Relaxed crystal structures

Tl3SbSe3 (R3m), relaxed in optB86b-vdW:
{"group": "R3m", "cell": {"a": 10.679, "c": 6.657}, "sites": [["Tl", "9b", 0.1377, 0.8623, 0.435], ["Sb", "3a", 0, 0, 0.8089], ["Se", "9b", 0.1315, 0.8685, -0.0642]]}

Tl3SbSe3 (R3m), relaxed in optB86b-vdW:
{"group": "R3m", "cell": {"a": 9.05, "c": 9.056}, "sites": [["Tl", "9b", 0.207, 0.793, 0.39], ["Sb", "3a", 0, 0, 0.1638], ["Se", "9b", 0.1481, 0.8519, 0.0261]]}

CuSbSe2 (Cmc21), relaxed in optB86b-vdW:
{"group": "Cmc2_1", "cell": {"a": 4.024, "b": 15.484, "c": 6.286}, "sites": [["Sb", "4a", 0, 0.8244, 0.235], ["Se", "4a", 0, 0.8375, 0.6582], ["Cu", "4a", 0, 0.4116, 0.776], ["Se", "4a", 0, 0.4386, 0.1517]]}

KSbSe2 (C2/c), relaxed in optB86b-vdW:
{"group": "C2/c", "cell": {"a": 8.98, "b": 9.308, "c": 7.252, "beta": 121.7}, "sites": [["K", "4e", 0, 0.6441, 0.25], ["Sb", "4e", 0, 0.0919, 0.25], ["Se", "8f", 0.7856, 0.9165, 0.2779]]}

Tl3SbSe3 (R3m), relaxed in optB86b-vdW:
{"group": "R3m", "cell": {"a": 9.831, "c": 7.592}, "sites": [["Tl", "9b", 0.1269, 0.8731, 0.575], ["Sb", "3a", 0, 0, 0.1566], ["Se", "9b", 0.1344, 0.8656, -0.0093]]}

RbSbSe3 (C2/m), relaxed in optB86b-vdW:
{"group": "C2/m", "cell": {"a": 16.678, "b": 7.679, "c": 5.91, "beta": 104.88}, "sites": [["Rb", "4i", 0.1723, 0.5, 0.6508], ["Sb", "4i", 0.0822, 0, 0.7781], ["Se", "4i", 0.2319, 0, 0.7788], ["Se", "8j", 0.0753, 0.2697, 1.0554]]}

RbSbSe3 (P-1), relaxed in optB86b-vdW:
{"group": "P-1", "cell": {"a": 6.857, "b": 6.152, "c": 8.725, "alpha": 108.21, "beta": 115.21, "gamma": 77.26}, "sites": [["Rb", "2i", 0.7561, 0.7074, 0.5536], ["Sb", "2i", 0.2247, 1.1529, 0.9192], ["Se", "2i", 0.2879, 0.8727, 0.6542], ["Se", "2i", -0.2059, 0.2637, 0.7793], ["Se", "2i", 1.2361, 0.7279, 0.9487]]}

CsSbSe3 (P-1), relaxed in optB86b-vdW:
{"group": "P-1", "cell": {"a": 8.544, "b": 5.946, "c": 10.332, "alpha": 108.21, "beta": 135.86, "gamma": 69.5}, "sites": [["Cs", "2i", 0.8125, 0.6001, 0.5608], ["Sb", "2i", 0.2952, 0.0985, 1.0434], ["Se", "2i", 0.2021, 1.0082, 0.7375], ["Se", "2i", 0.8151, 0.2121, 0.7759], ["Se", "2i", 0.3176, 0.6499, 1.0653]]}

KSbSe3 (P-1), relaxed in optB86b-vdW:
{"group": "P-1", "cell": {"a": 8.568, "b": 5.929, "c": 10.714, "alpha": 113.09, "beta": 142.28, "gamma": 66.61}, "sites": [["K", "2i", 0.8669, 0.5554, 0.618], ["Sb", "2i", 0.3231, 0.1058, 0.0718], ["Se", "2i", 0.1496, 0.9771, 0.7229], ["Se", "2i", 0.7849, 0.181, 0.7525], ["Se", "2i", 0.3975, 0.6578, 0.1274]]}

CsSbSe2 (C2/c), relaxed in optB86b-vdW:
{"group": "C2/c", "cell": {"a": 9.393, "b": 10.65, "c": 7.222, "beta": 118.75}, "sites": [["Cs", "4e", 0, 0.1581, 0.25], ["Sb", "4e", 0, 0.5789, 0.25], ["Se", "8f", 0.2024, 0.4318, 0.2067]]}

In3SbSe3 (R3m), relaxed in optB86b-vdW:
{"group": "R3m", "cell": {"a": 9.533, "c": 7.666}, "sites": [["In", "9b", 0.1235, 0.8765, 0.575], ["Sb", "3a", 0, 0, 0.1418], ["Se", "9b", 0.1378, 0.8622, -0.0306]]}
